Relaxed structures from a DFT study of Sn on Ga's site at the coherent twin boundary on (111) in GaSb (F-43m)

They can include metastable forms and reference structures, such as a clean host or a free molecule. Learned potentials proposed many of the starting structures, and made any amorphous part.

A guest at one site (Ga119Sb120Sn, charge +1), relaxed in r2SCAN:
240
Lattice="13.009 -7.5107 0 0 15.0215 0 0 0 35.4334" pbc="T T T"
Sb 10.828 -3.748 2.619
Sb 4.347 -0.006 2.624
Sb 8.675 0.001 2.63
Sb 13.008 0.001 2.63
Sb 2.168 3.767 2.624
Sb 6.518 3.763 2.619
Sb 10.841 3.754 2.63
Sb 4.338 7.512 2.63
Sb 8.671 7.511 2.63
Sb 12.999 7.505 2.624
Sb 2.168 11.251 2.619
Sb 6.505 11.264 2.63
Ga 13.004 -5.003 3.462
Ga 6.514 -1.256 3.513
Ga 10.843 -1.248 3.516
Ga 4.343 2.508 3.462
Ga 8.676 2.502 3.516
Ga 13.006 2.503 3.516
Ga 2.169 6.27 3.513
Ga 6.504 6.263 3.516
Ga 10.833 6.254 3.514
Ga 4.34 10.014 3.516
Ga 8.671 10.012 3.516
Ga 2.169 13.763 3.462
Sb 12.882 -4.933 6.125
Sb 4.463 2.577 6.125
Sb 2.168 13.623 6.125
Sb 6.512 -1.256 6.17
Sb 10.828 -1.241 6.172
Sb 8.688 2.51 6.172
Sb 13.006 2.487 6.172
Sb 2.168 6.268 6.17
Sb 6.518 6.269 6.172
Sb 10.834 6.255 6.17
Sb 4.339 9.998 6.172
Sb 8.657 10.021 6.172
Ga 8.676 -2.504 7.079
Ga 13.002 -2.45 7.088
Ga 6.554 1.232 7.088
Sn 2.168 1.252 7.071
Ga 10.841 1.252 7.078
Ga 8.672 5.007 7.079
Ga 12.968 4.975 7.088
Ga 4.344 5.061 7.088
Ga 10.792 8.743 7.088
Ga 2.169 8.766 7.079
Ga 6.505 8.763 7.078
Ga 4.379 12.486 7.088
Sb 8.673 -2.504 9.747
Sb 10.84 1.252 9.746
Sb 8.671 5.007 9.747
Sb 2.168 8.764 9.747
Sb 6.504 8.762 9.747
Sb 13.007 -2.491 9.753
Sb 6.515 1.247 9.752
Sb 4.337 5.019 9.753
Sb 12.998 5 9.753
Sb 10.829 8.757 9.752
Sb 4.346 12.511 9.752
Sb 2.168 1.252 9.899
Ga 6.509 -1.256 10.648
Ga 10.833 -1.248 10.644
Ga 8.679 2.507 10.644
Ga 13.007 2.495 10.644
Ga 2.167 6.266 10.648
Ga 6.51 6.263 10.644
Ga 10.833 6.255 10.648
Ga 4.336 10.006 10.644
Ga 8.664 10.017 10.644
Ga 12.964 -4.982 10.662
Ga 4.379 2.529 10.662
Ga 2.167 13.718 10.661
Sb 8.671 -5.007 13.292
Sb 13.002 -5.003 13.306
Sb 6.507 -1.253 13.294
Sb 10.84 -1.25 13.292
Sb 4.343 2.508 13.306
Sb 8.674 2.504 13.292
Sb 2.168 6.262 13.294
Sb 6.506 6.261 13.292
Sb 10.838 6.258 13.294
Sb -0.001 10.013 13.292
Sb 4.337 10.013 13.292
Sb 2.168 13.762 13.306
Ga 10.831 -3.75 14.183
Ga 4.34 -0.003 14.177
Ga 8.673 0.001 14.178
Ga 13.007 0 14.178
Ga 2.168 3.76 14.177
Ga 6.513 3.761 14.183
Ga 10.841 3.754 14.178
Ga 4.338 7.511 14.178
Ga 8.671 7.512 14.178
Ga 13.004 7.508 14.177
Ga 2.168 11.256 14.183
Ga 6.504 11.265 14.178
Sb 6.505 -3.756 16.828
Sb 10.839 -3.754 16.832
Sb 0 0 16.828
Sb 4.337 0 16.828
Sb 8.673 0 16.828
Sb 2.168 3.756 16.828
Sb 6.507 3.757 16.832
Sb 10.841 3.755 16.828
Sb 0 7.511 16.828
Sb 4.337 7.511 16.828
Sb 8.673 7.511 16.828
Sb 2.168 11.264 16.832
Ga 10.84 -6.259 17.711
Ga 4.336 -2.505 17.711
Ga 8.67 -2.503 17.713
Ga 2.168 1.251 17.71
Ga 6.505 1.252 17.711
Ga 10.84 1.251 17.712
Ga -0.001 5.007 17.711
Ga 4.336 5.007 17.711
Ga 8.674 5.008 17.713
Ga 2.168 8.76 17.713
Ga 6.504 8.762 17.712
Ga -0.001 12.517 17.711
Sb 10.841 -6.259 20.363
Sb 4.337 -2.504 20.363
Sb 8.672 -2.503 20.364
Sb 2.168 1.252 20.362
Sb 6.505 1.251 20.363
Sb 10.841 1.252 20.363
Sb 0 5.007 20.363
Sb 4.336 5.007 20.363
Sb 8.674 5.007 20.364
Sb 2.168 8.761 20.364
Sb 6.505 8.762 20.363
Sb 0 12.518 20.363
Ga 8.672 -5.008 21.244
Ga 2.168 -1.252 21.244
Ga 6.504 -1.252 21.245
Ga 10.84 -1.252 21.244
Ga 0 2.503 21.244
Ga 4.336 2.503 21.244
Ga 8.672 2.503 21.244
Ga 2.168 6.258 21.245
Ga 6.504 6.258 21.244
Ga 10.841 6.259 21.245
Ga 0 10.014 21.244
Ga 4.336 10.014 21.244
Sb 8.673 -5.007 23.895
Sb 2.168 -1.252 23.895
Sb 6.505 -1.252 23.896
Sb 10.841 -1.252 23.895
Sb 0 2.503 23.895
Sb 4.337 2.503 23.895
Sb 8.673 2.503 23.895
Sb 2.168 6.258 23.896
Sb 6.505 6.259 23.895
Sb 10.841 6.259 23.896
Sb 0 10.014 23.895
Sb 4.337 10.014 23.895
Ga 6.504 -3.756 24.78
Ga 10.841 -3.756 24.78
Ga 0 0 24.78
Ga 4.336 0 24.78
Ga 8.672 -0.001 24.78
Ga 2.168 3.754 24.78
Ga 6.504 3.755 24.78
Ga 10.84 3.755 24.78
Ga 0 7.51 24.78
Ga 4.336 7.51 24.78
Ga 8.672 7.51 24.78
Ga 2.168 11.266 24.78
Sb 6.505 -3.755 27.451
Sb 10.842 -3.755 27.452
Sb 0.001 0 27.452
Sb 4.337 0 27.452
Sb 8.674 0 27.452
Sb 2.169 3.755 27.452
Sb 6.505 3.755 27.452
Sb 10.842 3.755 27.452
Sb 0.001 7.511 27.452
Sb 4.337 7.511 27.452
Sb 8.674 7.511 27.452
Sb 2.169 11.266 27.452
Ga 8.674 -5.007 28.335
Ga 2.17 -1.251 28.335
Ga 6.506 -1.251 28.334
Ga 10.843 -1.251 28.335
Ga 0.002 2.504 28.335
Ga 4.338 2.504 28.335
Ga 8.674 2.504 28.335
Ga 2.17 6.259 28.334
Ga 6.506 6.259 28.335
Ga 10.843 6.259 28.334
Ga 0.002 10.015 28.335
Ga 4.338 10.015 28.335
Sb 8.672 -5.007 30.988
Sb 2.168 -1.252 30.988
Sb 6.504 -1.252 30.986
Sb 10.841 -1.252 30.988
Sb 0 2.503 30.988
Sb 4.337 2.503 30.988
Sb 8.673 2.503 30.988
Sb 2.168 6.258 30.986
Sb 6.505 6.259 30.988
Sb 10.842 6.259 30.986
Sb 0 10.014 30.988
Sb 4.337 10.013 30.988
Ga 10.841 -6.259 31.865
Ga 4.337 -2.504 31.865
Ga 8.672 -2.503 31.864
Ga 2.169 1.252 31.865
Ga 6.506 1.252 31.865
Ga 10.842 1.252 31.867
Ga 0.001 5.008 31.865
Ga 4.337 5.008 31.865
Ga 8.675 5.008 31.864
Ga 2.169 8.761 31.864
Ga 6.505 8.763 31.867
Ga 0.001 12.518 31.865
Sb 10.839 -6.259 34.522
Sb 4.337 -2.505 34.523
Sb 8.669 -2.502 34.521
Sb 2.168 1.252 34.523
Sb 6.507 1.252 34.522
Sb 10.841 1.252 34.525
Sb -0.001 5.009 34.523
Sb 4.338 5.009 34.523
Sb 8.676 5.009 34.521
Sb 2.168 8.758 34.521
Sb 6.505 8.762 34.525
Sb 0 12.516 34.523
Ga 6.505 -3.756 35.405
Ga 10.838 -3.753 35.395
Ga 0 0 35.397
Ga 4.338 0 35.397
Ga 8.674 0 35.405
Ga 2.169 3.757 35.397
Ga 6.509 3.758 35.395
Ga 10.841 3.755 35.405
Ga 0 7.511 35.405
Ga 4.338 7.511 35.405
Ga 8.673 7.511 35.405
Ga 2.169 11.262 35.395

A guest at one site (Ga119Sb120Sn, charge +1), relaxed in r2SCAN:
240
Lattice="13.009 -7.5107 0 0 15.0215 0 0 0 35.4334" pbc="T T T"
Sb 13.007 -7.511 2.628
Sb 10.837 -3.753 2.627
Sb 4.336 -0.001 2.631
Sb 8.673 0 2.628
Sb 13.005 0.002 2.627
Sb 2.166 3.757 2.63
Sb 6.505 3.757 2.631
Sb 10.843 3.758 2.627
Sb 4.336 7.512 2.628
Sb 8.675 7.513 2.627
Sb 2.168 11.263 2.627
Sb 6.504 11.263 2.627
Ga 8.673 -5.006 3.51
Ga 13.005 -5.006 3.502
Ga 6.506 -1.255 3.502
Ga 10.841 -1.251 3.51
Ga 4.336 2.505 3.506
Ga 8.677 2.505 3.502
Ga 2.165 6.263 3.502
Ga 6.507 6.263 3.502
Ga 10.841 6.26 3.51
Ga 0 10.015 3.51
Ga 4.336 10.015 3.51
Ga 2.167 13.766 3.502
Sb 8.672 -5.006 6.166
Sb 12.995 -5.001 6.158
Sb 6.506 -1.264 6.158
Sb 10.839 -1.25 6.167
Sb 4.335 2.505 6.171
Sb 8.684 2.51 6.158
Sb 2.157 6.268 6.158
Sb 6.515 6.269 6.158
Sb 10.841 6.261 6.167
Sb -0.001 10.015 6.167
Sb 4.336 10.014 6.167
Sb 2.165 13.757 6.158
Ga 2.156 1.246 7.006
Ga 6.516 1.246 7.006
Ga 4.336 5.023 7.005
Ga 4.336 -2.504 7.052
Ga 8.676 -2.505 7.057
Ga 13.007 -2.501 7.052
Ga 10.845 1.251 7.057
Ga 8.675 5.01 7.052
Ga 13.005 5.006 7.057
Ga 2.167 8.769 7.057
Ga 6.505 8.769 7.057
Ga 10.836 8.762 7.057
Sb 8.683 -2.512 9.733
Sb 13 -2.498 9.728
Sb 2.042 1.18 9.688
Sb 6.629 1.18 9.688
Sb 10.855 1.248 9.733
Sb 8.68 5.013 9.728
Sb 12.997 4.998 9.733
Sb 4.335 5.154 9.688
Sb 2.164 8.778 9.733
Sb 6.507 8.779 9.733
Sb 10.826 8.759 9.733
Sb 4.335 12.509 9.728
Ga 8.671 -5.006 10.639
Ga 12.959 -4.984 10.648
Ga 6.507 -1.305 10.648
Ga 10.835 -1.249 10.637
Sn 4.335 2.505 10.634
Ga 8.72 2.527 10.648
Ga 2.122 6.291 10.648
Ga 6.548 6.291 10.648
Ga 10.843 6.262 10.637
Ga -0.001 10.015 10.639
Ga 4.335 10.01 10.637
Ga 2.162 13.716 10.648
Sb 8.673 -5.006 13.287
Sb 12.998 -5.011 13.293
Sb 6.515 -1.258 13.293
Sb 10.843 -1.252 13.286
Sb 8.684 2.5 13.293
Sb 2.167 6.272 13.293
Sb 6.506 6.272 13.293
Sb 10.839 6.259 13.286
Sb 0 10.015 13.287
Sb 4.337 10.018 13.286
Sb 2.159 13.764 13.293
Sb 4.337 2.504 13.443
Ga 10.834 -3.751 14.181
Ga 4.337 -0.052 14.201
Ga 8.68 -0.004 14.182
Ga 13.002 0.005 14.181
Ga 2.122 3.782 14.201
Ga 6.55 3.782 14.201
Ga 10.848 3.76 14.181
Ga 4.336 7.52 14.181
Ga 8.679 7.516 14.181
Ga 13.002 7.507 14.182
Ga 2.167 11.259 14.181
Ga 6.505 11.258 14.181
Sb 6.506 -3.757 16.831
Sb 10.84 -3.755 16.831
Sb 4.337 -0.008 16.848
Sb 8.676 -0.001 16.831
Sb 2.162 3.759 16.847
Sb 6.512 3.759 16.848
Sb 10.843 3.756 16.831
Sb 0 7.512 16.831
Sb 4.337 7.513 16.831
Sb 8.674 7.512 16.831
Sb 13.007 7.51 16.831
Sb 2.168 11.265 16.831
Ga 10.84 -6.258 17.717
Ga 8.672 -2.505 17.717
Ga 13 -2.498 17.724
Ga 2.164 1.249 17.718
Ga 6.509 1.249 17.718
Ga 10.842 1.253 17.717
Ga 4.336 5.012 17.718
Ga 8.682 5.012 17.724
Ga 2.167 8.762 17.717
Ga 6.506 8.762 17.717
Ga 0.001 12.517 17.717
Ga 4.336 12.507 17.724
Sb 10.842 -6.259 20.367
Sb 8.673 -2.504 20.367
Sb 13.007 -2.503 20.372
Sb 2.168 1.251 20.369
Sb 6.506 1.251 20.369
Sb 10.841 1.251 20.367
Sb 4.337 5.007 20.368
Sb 8.676 5.008 20.373
Sb 2.169 8.762 20.367
Sb 6.505 8.762 20.367
Sb 0.001 12.517 20.367
Sb 4.337 12.515 20.373
Ga 4.336 2.502 21.249
Ga 8.673 -5.008 21.25
Ga 6.505 -1.254 21.251
Ga 10.839 -1.252 21.252
Ga -0.001 2.503 21.251
Ga 8.674 2.503 21.251
Ga 2.168 6.259 21.251
Ga 6.505 6.259 21.251
Ga 10.843 6.259 21.253
Ga 0 10.013 21.25
Ga 4.336 10.011 21.252
Ga 2.168 13.768 21.251
Sb 8.673 -5.008 23.9
Sb 2.169 -1.253 23.901
Sb 6.505 -1.253 23.901
Sb 10.841 -1.253 23.901
Sb 0.001 2.502 23.901
Sb 4.337 2.502 23.899
Sb 8.673 2.502 23.901
Sb 2.169 6.258 23.901
Sb 6.505 6.258 23.901
Sb 10.842 6.258 23.902
Sb 0.001 10.013 23.9
Sb 4.337 10.012 23.901
Ga 10.841 -3.757 24.786
Ga 0 -0.001 24.788
Ga 4.336 -0.002 24.786
Ga 8.672 -0.001 24.788
Ga 2.168 3.754 24.786
Ga 6.504 3.754 24.786
Ga 10.841 3.754 24.786
Ga 0 7.509 24.786
Ga 4.336 7.509 24.788
Ga 8.673 7.509 24.786
Ga 2.168 11.264 24.786
Ga 6.504 11.264 24.786
Sb 6.505 -3.756 27.456
Sb 10.842 -3.756 27.456
Sb 0.001 -0.001 27.457
Sb 4.337 -0.001 27.456
Sb 8.673 -0.001 27.457
Sb 2.169 3.754 27.456
Sb 6.505 3.754 27.456
Sb 10.842 3.754 27.456
Sb 0.001 7.51 27.456
Sb 4.337 7.51 27.457
Sb 8.673 7.51 27.456
Sb 2.169 11.265 27.456
Ga 8.674 -5.008 28.34
Ga 2.17 -1.252 28.341
Ga 6.506 -1.252 28.341
Ga 10.843 -1.253 28.341
Ga 0.002 2.503 28.341
Ga 4.338 2.503 28.341
Ga 8.674 2.503 28.341
Ga 2.17 6.258 28.341
Ga 6.506 6.258 28.341
Ga 10.842 6.258 28.341
Ga 0.001 10.014 28.34
Ga 4.338 10.014 28.341
Sb 8.672 -5.008 30.991
Sb 2.168 -1.253 30.992
Sb 6.504 -1.253 30.992
Sb 10.841 -1.253 30.992
Sb 0 2.503 30.992
Sb 4.336 2.502 30.992
Sb 8.672 2.503 30.992
Sb 2.168 6.258 30.992
Sb 6.504 6.258 30.992
Sb 10.84 6.258 30.992
Sb 0 10.013 30.991
Sb 4.336 10.014 30.992
Ga 10.841 -6.26 31.87
Ga 4.337 -2.504 31.872
Ga 8.673 -2.504 31.87
Ga 2.169 1.251 31.871
Ga 6.505 1.251 31.871
Ga 10.841 1.251 31.87
Ga 0.001 5.006 31.871
Ga 4.337 5.006 31.871
Ga 8.673 5.006 31.871
Ga 2.168 8.762 31.87
Ga 6.505 8.762 31.87
Ga 0 12.517 31.87
Sb 10.841 -6.259 34.525
Sb 4.336 -2.504 34.527
Sb 8.671 -2.504 34.525
Sb 2.168 1.251 34.527
Sb 6.504 1.251 34.527
Sb 10.84 1.252 34.525
Sb 0 5.007 34.527
Sb 4.336 5.007 34.527
Sb 8.672 5.007 34.527
Sb 2.167 8.762 34.525
Sb 6.504 8.762 34.525
Sb 0 12.518 34.525
Ga 6.505 -3.756 35.404
Ga 10.84 -3.755 35.404
Ga 0 0 35.405
Ga 4.336 0.001 35.406
Ga 8.673 0 35.405
Ga 2.169 3.755 35.406
Ga 6.504 3.755 35.406
Ga 10.842 3.756 35.404
Ga -0.001 7.511 35.404
Ga 4.336 7.511 35.405
Ga 8.674 7.511 35.404
Ga 2.168 11.265 35.404

A guest at one site (Ga119Sb120Sn, charge +1), relaxed in r2SCAN:
240
Lattice="13.009 -7.5107 0 0 15.0215 0 0 0 35.4334" pbc="T T T"
Sb 10.826 -3.75 2.634
Sb 4.336 -0.147 2.587
Sb 8.681 -0.005 2.631
Sb 12.997 0.01 2.634
Sb 2.042 3.828 2.586
Sb 6.631 3.829 2.586
Sb 10.856 3.761 2.634
Sb 4.336 7.521 2.631
Sb 8.685 7.521 2.634
Sb 13 7.506 2.631
Sb 2.165 11.25 2.634
Sb 6.507 11.25 2.634
Ga 8.673 -5.007 3.535
Ga 12.961 -5.029 3.545
Ga 6.548 -1.283 3.545
Ga 10.845 -1.254 3.536
Sn 4.337 2.504 3.528
Ga 8.722 2.482 3.545
Ga 2.163 6.312 3.545
Ga 6.511 6.313 3.545
Ga 10.838 6.257 3.536
Ga 0.001 10.014 3.535
Ga 4.337 10.019 3.536
Ga 2.125 13.738 3.545
Sb 8.672 -5.007 6.185
Sb 12.999 -5.002 6.191
Sb 6.505 -1.264 6.191
Sb 10.839 -1.251 6.186
Sb 8.683 2.509 6.191
Sb 2.158 6.265 6.191
Sb 6.514 6.265 6.191
Sb 10.843 6.26 6.186
Sb 0 10.014 6.185
Sb 4.336 10.011 6.186
Sb 2.168 13.758 6.191
Sb 4.336 2.503 6.336
Ga 8.679 -2.508 7.084
Ga 13.002 -2.5 7.087
Ga 2.124 1.226 7.103
Ga 6.55 1.226 7.104
Ga 10.848 1.249 7.084
Ga 8.68 5.011 7.087
Ga 13.004 5.003 7.084
Ga 4.337 5.059 7.103
Ga 2.168 8.77 7.084
Ga 6.506 8.77 7.084
Ga 10.834 8.76 7.084
Ga 4.337 12.51 7.087
Sb 8.674 -2.506 9.751
Sb 2.16 1.247 9.767
Sb 6.511 1.247 9.767
Sb 10.842 1.25 9.751
Sb -0.001 5.007 9.753
Sb 4.336 5.015 9.766
Sb 8.672 5.007 9.753
Sb 13.006 5.005 9.751
Sb 2.167 8.764 9.751
Sb 6.504 8.764 9.751
Sb 10.838 8.761 9.751
Sb 4.336 12.517 9.753
Ga 13 -5.006 10.645
Ga 6.505 -1.261 10.646
Ga 10.839 -1.252 10.641
Ga 4.335 2.502 10.639
Ga 8.679 2.505 10.646
Ga 13.008 2.502 10.641
Ga 2.161 6.263 10.645
Ga 6.508 6.263 10.645
Ga 10.84 6.258 10.641
Ga 4.335 10.012 10.641
Ga 8.671 10.013 10.641
Ga 2.165 13.761 10.645
Sb 8.673 -5.007 13.289
Sb 13.007 -5.007 13.292
Sb 6.505 -1.254 13.292
Sb 10.841 -1.252 13.289
Sb 4.336 2.503 13.288
Sb 8.675 2.504 13.292
Sb 2.167 6.26 13.292
Sb 6.506 6.26 13.292
Sb 10.841 6.259 13.289
Sb 0 10.014 13.289
Sb 4.336 10.014 13.289
Sb 2.168 13.768 13.292
Ga 10.839 -3.755 14.173
Ga -0.001 -0.001 14.172
Ga 4.336 -0.001 14.171
Ga 8.673 -0.001 14.172
Ga 13.007 0.001 14.173
Ga 2.167 3.755 14.171
Ga 6.505 3.755 14.171
Ga 10.842 3.756 14.173
Ga 4.336 7.511 14.172
Ga 8.674 7.511 14.173
Ga 2.168 11.264 14.173
Ga 6.504 11.264 14.173
Sb 6.505 -3.756 16.824
Sb 10.84 -3.755 16.824
Sb 0 0 16.824
Sb 4.336 0 16.823
Sb 8.673 0 16.824
Sb 2.168 3.755 16.823
Sb 6.504 3.755 16.823
Sb 10.842 3.756 16.824
Sb 0 7.511 16.824
Sb 4.336 7.511 16.824
Sb 8.673 7.511 16.824
Sb 2.168 11.266 16.824
Ga 10.841 -6.259 17.706
Ga 4.336 -2.504 17.705
Ga 8.672 -2.504 17.706
Ga 2.168 1.252 17.705
Ga 6.504 1.252 17.705
Ga 10.84 1.252 17.706
Ga 0 5.007 17.705
Ga 4.336 5.007 17.705
Ga 8.672 5.007 17.705
Ga 2.168 8.762 17.706
Ga 6.504 8.762 17.706
Ga 0 12.518 17.706
Sb 10.841 -6.259 20.358
Sb 4.337 -2.503 20.357
Sb 8.673 -2.503 20.358
Sb 2.168 1.252 20.358
Sb 6.505 1.252 20.358
Sb 10.841 1.252 20.358
Sb 0 5.007 20.357
Sb 4.337 5.007 20.358
Sb 8.673 5.007 20.357
Sb 2.168 8.763 20.358
Sb 6.505 8.762 20.358
Sb 0 12.518 20.358
Ga 8.672 -5.007 21.238
Ga 2.168 -1.252 21.238
Ga 6.504 -1.252 21.238
Ga 10.841 -1.252 21.238
Ga 0 2.504 21.238
Ga 4.336 2.503 21.238
Ga 8.672 2.504 21.238
Ga 2.168 6.259 21.238
Ga 6.504 6.259 21.238
Ga 10.84 6.259 21.238
Ga 0 10.014 21.238
Ga 4.336 10.014 21.238
Sb 8.673 -5.007 23.89
Sb 2.169 -1.252 23.89
Sb 6.505 -1.252 23.89
Sb 10.841 -1.252 23.89
Sb 0 2.504 23.89
Sb 4.337 2.504 23.891
Sb 8.673 2.504 23.89
Sb 2.168 6.259 23.89
Sb 6.505 6.259 23.89
Sb 10.841 6.259 23.89
Sb 0 10.015 23.89
Sb 4.337 10.015 23.89
Ga 6.504 -3.756 24.775
Ga 10.84 -3.756 24.774
Ga 0 0 24.773
Ga 4.336 0 24.775
Ga 8.672 0 24.773
Ga 2.168 3.755 24.775
Ga 6.504 3.755 24.775
Ga 10.841 3.755 24.774
Ga 0 7.511 24.774
Ga 4.336 7.51 24.773
Ga 8.672 7.511 24.774
Ga 2.168 11.266 24.775
Sb 6.506 -3.755 27.448
Sb 10.842 -3.755 27.448
Sb 0.002 0.001 27.446
Sb 4.337 0 27.448
Sb 8.673 0.001 27.446
Sb 2.169 3.756 27.448
Sb 6.506 3.756 27.448
Sb 10.842 3.756 27.448
Sb 0.001 7.512 27.448
Sb 4.337 7.511 27.446
Sb 8.674 7.512 27.448
Sb 2.169 11.266 27.448
Ga 8.674 -5.006 28.331
Ga 2.17 -1.251 28.33
Ga 6.507 -1.251 28.33
Ga 10.841 -1.25 28.328
Ga 0.001 2.504 28.33
Ga 4.338 2.505 28.33
Ga 8.675 2.504 28.33
Ga 2.17 6.26 28.33
Ga 6.506 6.26 28.33
Ga 10.844 6.261 28.328
Ga 0.002 10.015 28.331
Ga 4.338 10.014 28.328
Sb 8.673 -5.007 30.985
Sb 13.007 -5.007 30.983
Sb 6.506 -1.253 30.984
Sb 10.838 -1.25 30.982
Sb 4.337 2.504 30.985
Sb 8.675 2.504 30.984
Sb 2.167 6.261 30.983
Sb 6.506 6.261 30.983
Sb 10.845 6.261 30.982
Sb 0 10.014 30.985
Sb 4.337 10.01 30.982
Sb 2.168 13.768 30.984
Ga 10.841 -6.258 31.865
Ga 8.674 -2.504 31.865
Ga 13.006 -2.501 31.855
Ga 2.168 1.252 31.857
Ga 6.507 1.252 31.857
Ga 10.842 1.252 31.865
Ga 4.337 5.009 31.857
Ga 8.677 5.01 31.855
Ga 2.169 8.763 31.865
Ga 6.506 8.764 31.865
Ga 0.001 12.518 31.865
Ga 4.337 12.514 31.855
Sb 10.839 -6.258 34.523
Sb 8.673 -2.506 34.523
Sb 12.996 -2.496 34.512
Sb 2.159 1.246 34.518
Sb 6.515 1.246 34.518
Sb 10.843 1.252 34.523
Sb 4.337 5.019 34.518
Sb 8.686 5.015 34.512
Sb 2.167 8.764 34.523
Sb 6.506 8.764 34.523
Sb 0 12.516 34.523
Sb 4.336 12.503 34.512
Ga 6.508 -3.755 35.41
Ga 10.839 -3.758 35.41
Ga 4.337 -0.007 35.356
Ga 8.682 -0.005 35.407
Ga 2.162 3.759 35.356
Ga 6.512 3.76 35.356
Ga 10.844 3.753 35.409
Ga 0.002 7.514 35.41
Ga 4.337 7.521 35.407
Ga 8.672 7.514 35.41
Ga 13.001 7.506 35.407
Ga 2.165 11.266 35.41
